Relaxed structures: amorphous Ca68Ti20Mg12

A learned potential made each cell by melting and quenching, and DFT then relaxed it at 0 K.

A cell of the glass, with its volume free (68 Ca, 12 Mg and 20 Ti atoms), relaxed in r2SCAN:
100
Lattice="15.2758 0 0 0 15.2758 0 0 0 15.2758" pbc="T T T"
Mg 4.987 8.258 0.17
Mg 4.895 15.145 0.383
Ca 1.75 13.986 0.507
Ca 10.789 3.77 1.205
Ca 2.999 2.452 1.286
Ca 5.081 11.566 1.38
Ca 7.135 2.17 1.505
Ca 14.395 8.938 1.529
Ca 14.454 4.864 1.571
Ca 10.64 7.828 1.593
Ca 10.507 15.16 1.563
Ca 5.228 5.308 1.853
Ca 13.563 13.178 2.195
Ca 7.1 8.311 2.789
Ca 3.183 8.404 2.861
Ca 9.215 11.376 2.987
Ca 0.034 1.431 3.186
Ca 7.239 14.417 3.56
Ca 1.312 11.449 3.67
Ca 3.544 14.632 3.66
Ca 8.499 4.726 4.029
Ca 2.248 4.785 4.123
Ca 12.206 6.064 4.204
Ca 11.868 2.037 4.302
Ca 12.412 10.113 4.47
Ca 5.305 2.614 4.85
Ca 0.26 7.844 4.952
Ca 5.416 11.208 4.975
Ca 11.05 13.71 5.461
Ca 5.219 6.854 5.669
Ca 14.77 14.149 5.703
Ca 9.119 7.889 5.969
Ca 14.665 4.07 6.246
Ca 2.18 1.394 6.261
Ca 8.414 1.292 6.466
Mg 2.571 13.008 6.462
Ti 5.567 14.714 6.491
Mg 7.852 12.768 6.679
Ca 10.912 4.309 7.145
Ca 14.79 10.934 7.315
Mg 3.601 4.348 7.436
Ca 3.021 9.771 7.437
Ca 12.834 7.608 7.478
Ca 13.022 1.189 7.895
Mg 6.713 9.764 7.894
Ca 10.397 10.662 8.012
Ca 7.181 4.476 8.096
Ti 5.085 12.505 8.096
Ti 5.227 1.775 8.233
Ti 3.661 14.832 8.293
Ca 1.213 6.58 8.366
Ti 0.718 14.367 8.763
Ca 9.733 14.342 8.995
Ti 6.458 14.916 9.084
Ca 4.871 7.057 9.342
Ca 1.435 2.53 9.41
Ti 2.86 12.56 9.493
Ti 7.202 12.25 9.707
Ca 13.026 13.207 9.712
Ca 9.973 6.725 9.758
Ca 9.877 2.364 10.135
Ca 13.6 4.983 10.171
Ti 4.839 10.703 10.389
Mg 0.466 11.587 10.391
Mg 4.496 3.815 10.536
Ti 4.012 0.849 10.606
Ca 13.151 9.458 10.734
Ti 6.63 1.688 10.828
Ti 1.504 14.531 10.877
Ti 4.953 13.453 10.956
Ca 7.374 8.74 11.229
Ca 2.155 8.806 11.332
Ca 14.034 1.237 11.429
Mg 7.605 4.699 11.505
Ti 7.739 14.291 11.467
Mg 1.76 5.328 11.565
Ca 9.91 11.449 11.636
Ti 2.906 11.815 12.111
Ti 6.741 11.762 12.213
Ti 5.54 0.146 12.832
Ca 4.847 6.436 12.814
Ti 3.065 14.441 12.8
Ca 11.132 14.682 12.899
Ca 2.251 2.185 13.047
Ca 11.465 4.166 12.995
Ti 4.831 10.08 13.076
Ca 10.682 7.866 13.156
Ca 14.688 12.781 13.236
Ca 14.356 7.274 13.424
Ca 8.482 1.838 13.531
Mg 14.86 4.043 13.477
Mg 5.431 3.12 13.665
Ti 4.72 12.822 13.793
Ca 7.977 5.763 14.798
Ca 7.842 9.838 14.752
Ca 7.856 13.548 14.831
Ca 2.063 10.234 14.852
Ca 11.551 11.19 15.039
Ca 13.803 1.231 15.141
Ca 2.144 6.08 15.13

A cell of the glass, with its volume free (68 Ca, 12 Mg and 20 Ti atoms), relaxed in r2SCAN:
100
Lattice="15.2997 0 0 0 15.2997 0 0 0 15.2997" pbc="T T T"
Ca 7.78 3.597 0.037
Ca 7.885 15.229 0.308
Ca 13.696 10.245 0.413
Mg 3.83 13.684 0.5
Ca 7.79 9.109 0.848
Ca 1.061 0.146 1.137
Ca 12.973 14.243 1.084
Ca 4.524 1.889 1.369
Ca 10.986 2.36 1.546
Ca 1.39 3.741 1.686
Ca 13.426 5.897 1.768
Ca 5.616 6.096 1.795
Ca 2.044 7.379 1.911
Ca 1.389 11.753 1.911
Ca 4.637 10.344 2.274
Ca 9.501 5.781 2.511
Ca 7.908 12.464 2.76
Ca 11.058 9.884 2.909
Ca 7.649 2.007 3.579
Ca 4.662 14.061 3.68
Ca 13.861 2.271 3.864
Mg 3.615 4.627 4.032
Ca 14.766 8.927 4.027
Ca 10.671 14.977 4.339
Ca 13.587 12.594 4.502
Ca 7.907 8.515 4.624
Ca 1.221 15.005 4.821
Ca 0.5 5.474 5.015
Ca 3.79 7.984 5.194
Ca 6.807 5.203 5.428
Ca 11.626 7.08 5.449
Ca 1.996 11.272 5.479
Ca 4.532 1.915 5.703
Ca 10.54 3.484 5.721
Ca 9.722 11.501 5.752
Ca 5.852 11.311 5.911
Ca 7.55 14.57 6.478
Ca 1.189 2.395 7.308
Ca 13.101 0.833 7.373
Ca 13.244 9.842 7.374
Ca 3.716 5.199 7.542
Ti 9.16 6.406 7.603
Ti 9.718 8.911 7.603
Ca 3.83 14.163 7.795
Ca 7.652 2.577 7.871
Ca 13.507 4.696 7.855
Ca 6.465 8.382 8.14
Ca 0.742 7.658 8.196
Ca 11.586 12.85 8.183
Ca 0.104 13.158 8.177
Ca 3.365 10.47 8.729
Ti 11.476 7.309 8.86
Ca 8.024 11.727 9.234
Ca 10.004 0.35 9.7
Ca 4.47 2.237 9.841
Ca 6.666 5.284 9.929
Ti 9.122 7.695 9.935
Ti 10.967 9.774 9.887
Ca 10.39 4.486 10.023
Mg 6.465 14.821 9.959
Ti 0.441 10.481 10.087
Ca 1.433 4.482 10.509
Ca 1.421 0.466 10.601
Ti 13.499 8.95 10.622
Ti 13.453 11.736 10.742
Mg 13.315 14.655 10.653
Ca 3.708 7.374 10.758
Mg 13.654 5.977 10.967
Ca 13.652 2.57 11.345
Mg 5.487 10.203 11.263
Mg 3.664 13.008 11.316
Mg 10.74 12.694 11.462
Ti 11.245 7.678 11.621
Ti 0.62 8.081 11.584
Ti 2.414 10.243 11.868
Ti 0.637 12.812 11.868
Ca 7.884 2.249 11.987
Ca 8.707 10.006 12.357
Mg 8.188 13.976 12.357
Ti 12.129 10.104 12.602
Ti 14.943 10.477 12.64
Ca 7.852 6.514 13.142
Ti 13.676 7.93 13.114
Ti 13.288 12.864 13.067
Ca 4.958 0.386 13.163
Ti 14.827 15.134 13.295
Ca 11.22 0.492 13.369
Ca 4.339 4.398 13.47
Mg 1.639 2.145 13.613
Ti 2.046 14.419 13.55
Ca 11.472 4.609 13.714
Ti 2.448 11.698 13.847
Ca 0.419 5.491 13.898
Ca 4.468 8.541 14.119
Ca 5.986 12.035 14.102
Mg 1.237 8.935 14.389
Ti 0.109 12.852 14.505
Ca 10.207 12.155 14.931
Ca 10.925 7.952 14.953
Mg 13.998 2.426 15.11

A cell of the glass, with its volume free (68 Ca, 12 Mg and 20 Ti atoms), relaxed in r2SCAN:
100
Lattice="15.2802 0 0 0 15.2802 0 0 0 15.2802" pbc="T T T"
Ca 12.612 15.259 0.208
Mg 4.277 5.431 0.262
Ti 3.004 0.807 0.383
Ti 2.901 13.6 0.4
Mg 15.156 2.481 0.48
Ti 5.027 2.373 0.699
Ca 0.003 11.942 0.708
Ca 7.766 4.713 1.098
Ca 8.658 10.214 1.115
Ti 2.531 3.36 1.401
Ti 5.329 14.796 1.431
Ti 0.752 14.91 1.575
Ca 13.364 6.056 1.948
Mg 0.677 8.643 2.074
Mg 2.884 11.064 2.102
Ca 12.571 9.723 2.539
Ca 5.873 7.719 2.575
Ca 8.614 14.254 2.638
Mg 2.68 6.257 2.789
Ti 3.899 1.255 2.945
Ti 6.539 1.8 2.89
Ti 4.789 3.967 2.925
Ti 1.298 1.762 3.116
Mg 13.734 1.765 3.066
Ca 10.39 2.639 3.121
Ca 9.873 6.998 3.133
Ti 2.881 13.967 3.108
Ti 0.604 4.286 3.258
Ca 5.814 11.69 3.442
Ca 12.54 13.599 3.454
Ti 0.405 14.931 4.263
Ca 0.292 11.549 4.408
Ti 5.43 15.015 4.36
Mg 7.415 4.515 4.453
Ca 9.684 11.082 4.623
Ti 2.706 3.43 4.757
Ca 3.224 9.059 4.883
Ca 15.211 7.488 4.984
Ti 5.108 2.347 5.182
Ca 13.381 4.361 5.329
Ti 2.797 0.676 5.417
Ti 0.397 2.161 5.497
Ca 8.218 1.559 5.961
Ca 4.681 5.662 6.01
Ca 7.625 8.005 6.031
Ca 3.364 12.762 6.095
Ca 12.478 0.867 6.216
Ca 10.183 5.057 6.269
Ca 11.82 8.551 6.299
Ca 7.355 13.212 6.479
Mg 1.187 5.065 6.787
Ca 12.578 12.219 7.335
Ca 0.513 14.46 7.404
Mg 2.622 2.668 7.565
Ca 5.344 10.298 7.818
Ca 0.596 10.023 8.02
Ca 5.044 0.33 8.077
Mg 14.706 2.733 8.395
Ca 7.461 4.514 8.407
Ca 9.15 10.476 8.437
Ca 13.761 6.333 8.511
Ca 9.851 14.81 8.583
Ca 3.449 7.321 8.911
Ti 6.75 7.752 9.281
Ca 11.394 3.187 9.377
Ca 9.933 6.946 9.569
Ca 4.492 3.853 9.926
Ca 13.431 15.133 9.989
Ca 2.885 12.535 10.145
Ca 1.944 0.947 10.329
Ca 6.879 12.856 10.433
Ca 1.083 4.839 10.48
Ca 12.518 9.367 10.512
Ca 7.51 1.413 10.799
Ti 6.426 6.55 10.944
Ca 10.83 12.602 11.114
Ca 1.09 8.563 11.556
Ca 4.878 9.568 11.561
Ca 14.668 12.043 11.631
Ca 8.668 9.59 12.059
Ca 12.977 5.959 12.163
Ca 9.235 4.686 12.34
Ca 10.752 0.833 12.409
Ca 14.149 2.536 12.38
Mg 3.673 6.32 12.471
Ca 5.953 3.908 13.127
Ca 4.815 15.016 13.156
Ca 2.583 2.986 13.367
Mg 2.31 11.519 13.453
Ca 0.704 14.814 13.566
Ca 8.384 13.327 13.943
Ca 6.67 7.507 14.189
Ca 14.14 8.907 14.354
Ca 11.673 11.639 14.562
Ca 10.623 7.5 14.697
Ca 0.759 5.702 14.76
Ca 5.383 11.534 14.974
Ca 8.178 1.452 15.059
Ca 11.705 3.65 15.084
Ca 3.092 8.596 15.099

A cell of the glass, with its volume free (68 Ca, 12 Mg and 20 Ti atoms), relaxed in r2SCAN:
100
Lattice="15.3211 0 0 0 15.3211 0 0 0 15.3211" pbc="T T T"
Ca 5.644 15.187 0.053
Ca 5.736 11.452 0.183
Ca 3.844 8.145 0.273
Ca 8.226 3.291 0.392
Ca 1.145 5.752 0.433
Mg 13.603 7.568 0.48
Ca 8.901 9.159 0.491
Mg 11.013 3.816 2.008
Ti 11.308 6.89 2.035
Mg 11.803 13.718 2.124
Ca 13.763 1.316 2.201
Ca 2.466 14.893 2.241
Ti 8.687 6.229 2.289
Ca 12.281 10.315 2.279
Ca 9.279 0.469 2.652
Ca 3.119 11.085 2.828
Ca 1.911 3.111 2.941
Ca 5.295 5.559 2.994
Ca 5.734 1.985 3.083
Ca 6.452 9.037 3.142
Ca 0.321 8.404 3.249
Ca 13.913 5.12 3.421
Ca 9.028 11.78 3.488
Ca 14.992 12.635 3.512
Ti 9.789 8.336 3.669
Ca 5.918 13.633 3.667
Mg 8.514 3.646 4.034
Ti 10.483 5.733 4.293
Ti 12.32 8.079 4.578
Ti 8 6.71 4.881
Ca 15.311 0.609 5.408
Ca 11.682 2.476 5.405
Ca 2.424 5.654 5.495
Ca 11.647 13.73 5.578
Mg 13.733 10.51 5.708
Mg 5.353 10.984 5.654
Ti 10.701 10.024 5.878
Ca 3.747 1.802 6.008
Ca 2.919 13.436 5.953
Ca 7.915 0.707 6.118
Ti 10.27 7.447 6.259
Mg 14.973 7.345 6.394
Ti 7.95 9.015 6.397
Ca 1.793 9.949 6.351
Ca 5.079 7.797 6.524
Ca 6.531 4.351 6.586
Ti 12.457 5.814 6.658
Ti 9.969 4.737 7.042
Ca 15.112 3.854 7.243
Ca 8.075 12.043 7.261
Ti 12.534 8.495 7.42
Ca 15.043 12.889 7.773
Ti 8.282 6.92 8.193
Mg 9.902 2.159 8.417
Ti 9.719 9.291 8.391
Ca 5.28 14.588 8.575
Ca 12.895 0.589 8.738
Ca 1.52 0.803 8.808
Ti 12.1 4.175 8.83
Ca 4.528 10.626 8.846
Ca 11.9 11.7 8.813
Ti 11.028 6.573 8.87
Ti 13.749 6.402 9.031
Mg 14.855 9.552 8.995
Ca 3.381 3.883 9.064
Ca 1.837 7.211 9.098
Ti 7.345 9.254 9.228
Ca 6.84 2.448 9.572
Ca 9.122 14.511 9.616
Ti 9.41 4.838 9.816
Ca 5.633 6.655 9.858
Ca 2.331 12.987 10.334
Ti 9.039 7.593 10.65
Mg 12.128 8.796 10.573
Ca 15.041 3.788 11.064
Mg 11.964 5.719 11.428
Ca 9.267 10.871 11.458
Ca 11.024 2.527 11.651
Ca 14.63 11.436 11.723
Ca 5.953 12.766 11.872
Ca 14.976 15.309 11.908
Ca 3.878 1.162 11.965
Ca 2.846 9.638 12.103
Ca 11.625 13.761 12.162
Ca 7.187 4.677 12.401
Ca 14.814 7.486 12.42
Ca 3.111 5.644 12.502
Ca 6.512 8.728 12.697
Ca 7.967 0.711 12.772
Ca 12.009 9.923 13.847
Ca 10.155 6.324 14.116
Ca 2.519 13.198 14.07
Ca 1.088 1.906 14.676
Ca 13.217 4.279 14.705
Ca 11.342 0.947 14.935
Ca 9.224 13.01 15.053
Ca 14.151 13.51 15.149
Ca 4.503 3.579 15.165
Mg 6.713 6.429 15.27
Ca 0.526 10.091 15.252

A cell of the glass, with its volume free (68 Ca, 12 Mg and 20 Ti atoms), relaxed in r2SCAN:
100
Lattice="15.3077 0 0 0 15.3077 0 0 0 15.3077" pbc="T T T"
Ti 8.621 4.376 0.254
Ca 6.595 11.7 0.365
Ca 13.107 8.741 0.615
Ti 11.303 3.632 0.697
Ca 1.386 6.179 0.72
Ti 10.426 6.392 0.684
Ca 4.395 8.893 0.728
Ca 2.866 12.72 0.938
Ca 14.493 2.86 1.005
Ca 4.753 3.482 1.149
Mg 7.97 8.539 1.052
Ca 14.149 12.44 1.391
Ca 8.116 1.631 1.508
Ca 11.538 0.399 2.071
Ca 10.424 11.021 2.174
Ca 7.282 5.94 2.664
Ca 13.205 5.816 2.788
Ca 4.546 0.125 2.881
Ca 1.498 9.631 3.021
Ca 7.996 13.667 3.01
Ca 1.879 3.14 3.638
Ca 3.944 6.608 3.613
Ca 0.591 14.8 3.617
Ca 10.096 4.044 3.674
Ca 6.531 9.787 3.948
Ca 13.434 9.459 4.372
Ca 9.87 7.95 4.468
Ca 13.294 2.323 4.624
Ca 6.355 2.904 4.624
Ca 3.841 12.213 4.663
Ca 12.172 13.112 4.803
Mg 9.201 11.59 5.302
Ca 0.554 6.536 5.355
Ca 9.62 0.787 5.502
Ca 6.697 14.064 6.323
Ca 3.105 0.459 6.485
Ca 6.775 6.504 6.529
Ca 0.579 11.661 6.461
Ca 3.509 4.518 6.663
Ca 12.403 5.703 6.676
Ca 3.361 8.766 6.922
Mg 9.151 3.981 7.014
Ca 14.118 14.827 7.235
Ca 11.448 9.901 7.267
Ca 0.308 2.932 7.399
Ca 7.544 10.217 7.823
Mg 14.586 8.801 7.856
Ca 6.082 2.292 8.143
Ca 10.116 13.35 8.117
Ca 11.793 1.941 8.17
Mg 9.644 7.103 8.187
Ca 4.583 12.355 8.722
Ca 1.039 6.276 9.344
Ca 1.609 14.19 9.45
Mg 7.529 14.99 9.517
Mg 12.325 7.28 9.621
Mg 13.64 4.294 9.724
Ti 10.579 4.557 9.66
Ti 7.97 4.856 9.674
Ca 13.591 11.986 9.662
Ti 9.014 2.224 9.784
Mg 2.716 2.759 9.776
Ca 4.755 5.721 9.827
Mg 7.369 7.777 10.008
Mg 4.763 9.249 10.053
Ca 1.551 10.241 10.218
Ca 10.36 9.816 10.724
Ca 14.683 1.331 11.022
Ca 4.618 0.248 11.173
Ti 6.607 3.023 11.151
Ca 11.032 14.77 11.291
Ti 11.466 2.702 11.439
Ti 9.661 6.577 11.397
Ca 7.656 12.462 11.569
Ti 9.031 3.756 11.913
Ti 12.27 5.406 11.904
Ca 14.231 8.116 12.123
Ti 8.177 1.044 12.192
Ti 7.05 5.519 12.251
Ca 3.108 7.473 12.634
Ca 4.056 11.789 12.637
Ca 0.255 4.502 12.681
Ca 3.943 3.696 12.895
Ca 6.554 8.909 12.869
Ca 0.682 13.36 12.888
Ca 12.717 11.607 13.311
Ti 11.28 7.441 13.494
Ti 12.656 3.184 13.622
Ti 7.206 2.978 13.772
Ti 10.493 4.816 13.8
Ti 10.051 2.038 14.019
Ti 8.653 6.815 13.999
Ca 9.631 10.106 14.143
Ca 13.123 0.106 14.195
Ca 1.042 9.995 14.454
Ca 5.812 15.235 14.534
Ti 12.872 5.597 14.683
Ca 9.526 13.925 14.666
Ca 1.986 0.999 14.898
Mg 5.846 6.105 14.881

A cell of the glass, with its volume free (68 Ca, 12 Mg and 20 Ti atoms), relaxed in r2SCAN:
100
Lattice="15.2993 0 0 0 15.2993 0 0 0 15.2993" pbc="T T T"
Ti 4.14 11.88 -0.001
Ca 1.198 13.836 0.028
Ca 12.342 5.456 0.296
Ca 4.409 2.588 0.439
Ca 1.671 5.247 0.531
Mg 7.102 13.566 0.519
Ca 9.402 7.784 0.729
Mg 12.412 8.95 0.86
Ca 10.244 2.305 1.131
Ti 4.567 6.836 1.382
Ti 1.665 8.673 1.447
Ca 7.141 5.025 1.479
Ca 13.128 14.598 1.476
Ti 15.075 10.476 1.744
Ti 6.507 8.695 1.794
Ti 2.253 11.436 1.964
Ti 5.846 11.509 2.356
Ca 4.245 14.319 2.382
Ca 1.379 1.299 2.526
Ti 4.084 9.489 2.693
Ca 11.991 11.515 2.712
Mg 8.575 10.627 2.838
Ca 9.43 14.087 2.874
Ca 14.278 7.351 2.974
Ca 6.927 1.48 3.093
Ti 4.103 4.794 3.199
Ca 13.168 2.479 3.426
Ti 2.673 7.069 3.4
Ca 10.525 5.184 3.477
Mg 11.118 8.487 3.641
Ti 5.296 7.122 3.943
Ti 1.501 9.945 3.927
Mg 8.278 7.682 4.121
Ca 0.385 13.106 4.081
Ca 0.946 4.416 4.204
Ti 3.775 11.457 4.447
Ti 6.058 9.908 4.517
Ca 6.74 13.129 5.227
Ti 3.628 8.813 5.347
Ca 12.277 14.321 5.324
Ca 3.855 2.391 5.372
Ca 6.964 4.573 5.38
Ca 13.568 10.27 5.508
Ca 9.977 2.038 5.617
Ti 3.647 5.892 5.642
Ca 9.597 10.446 6.082
Ca 0.627 7.543 6.256
Ca 0.006 1.102 6.438
Ca 3.341 14.242 6.361
Ca 10.308 6.649 6.687
Ca 13.287 4.413 6.759
Ca 6.537 7.749 7.178
Mg 4.973 10.945 7.234
Ca 6.751 1.106 7.433
Ca 1.508 11.075 7.473
Ca 1.739 4.296 7.819
Ca 9.445 13.753 7.868
Mg 5.129 4.621 8.441
Ca 13.241 12.772 8.505
Ca 12.228 9.116 8.824
Ca 11.822 1.145 8.908
Ca 3.347 8.045 8.906
Ca 8.573 3.887 9.161
Ca 3.668 1.57 9.415
Ca 1.011 14.464 9.414
Ca 7.62 10.694 9.49
Ca 5.234 13.479 9.639
Ca 15.147 6.931 9.743
Ca 9.212 7.558 10.091
Ca 11.925 5.187 10.16
Ca 14.861 2.646 10.29
Ca 8.381 0.167 11.091
Ca 5.967 6.808 11.208
Ca 14.964 10.4 11.169
Ca 2.771 4.734 11.309
Ca 10.741 11.834 11.321
Ca 5.98 2.975 12
Ca 13.687 14.619 12.146
Ca 2.289 12.593 12.18
Ca 5.021 10.296 12.306
Ca 11.193 2.535 12.612
Mg 8.34 9.321 12.713
Ca 11.853 8.242 12.755
Mg 7.557 12.459 12.762
Ca 2.01 1.434 12.912
Ca 14.608 5.327 12.862
Ca 2.337 7.935 12.93
Ca 8.745 5.312 13.297
Ca 5.099 14.687 13.394
Mg 4.756 5.513 14.06
Ca 10.254 14.52 14.252
Ca 13.543 11.606 14.362
Ti 6.455 7.901 14.507
Mg 7.6 1.427 14.637
Mg 14.847 8.326 14.685
Ti 1.627 10.597 14.806
Ca 14.215 2.186 14.909
Ca 9.775 11.127 15.099
Ti 6.501 10.599 15.155
Ti 4.188 9.145 15.258
